Relaxed structures: I4/mmm Sr4P2O(001) on Fm-3m CaO(100)

1 cell of Sr4P2O(001) on 2 of CaO(100), with [100] along [001]; the film is strained by −0.1% and −0.1% in the plane and +0.2% along its normal. The learned potential PET-MAD placed the film on the substrate, for up to three pairs of terminations. DFT then relaxed up to 6 Å on each side of the interface, with the rest of the substrate held and the rest of the film rigid, and the same atoms of each slab alone.

The strained slab of I4/mmm Sr4P2O(001) alone (3 O, 6 P and 12 Sr atoms), relaxed in r2SCAN+rVV10:
21
Lattice="3.3892 3.3892 0 -3.3892 3.3892 0 0 0 34.56" pbc="T T F"
Sr 1.809 4.647 6.573
P -1.575 4.632 7.126
O 1.812 4.637 9.131
Sr 0.121 2.939 9.259
Sr 0.117 6.331 9.259
P -1.578 4.637 11.459
Sr 1.812 4.637 12.097
Sr -1.578 4.637 14.492
P 1.812 4.637 15.13
Sr 0.117 2.943 17.288
O -1.578 4.637 17.288
Sr 0.117 6.332 17.288
P 1.812 4.637 19.447
Sr -1.578 4.637 20.084
Sr 1.812 4.637 22.48
P -1.578 4.637 23.117
Sr 0.122 2.944 25.315
Sr 0.119 6.334 25.316
O 1.817 4.637 25.425
P -1.571 4.631 27.458
Sr 1.811 4.646 28.023
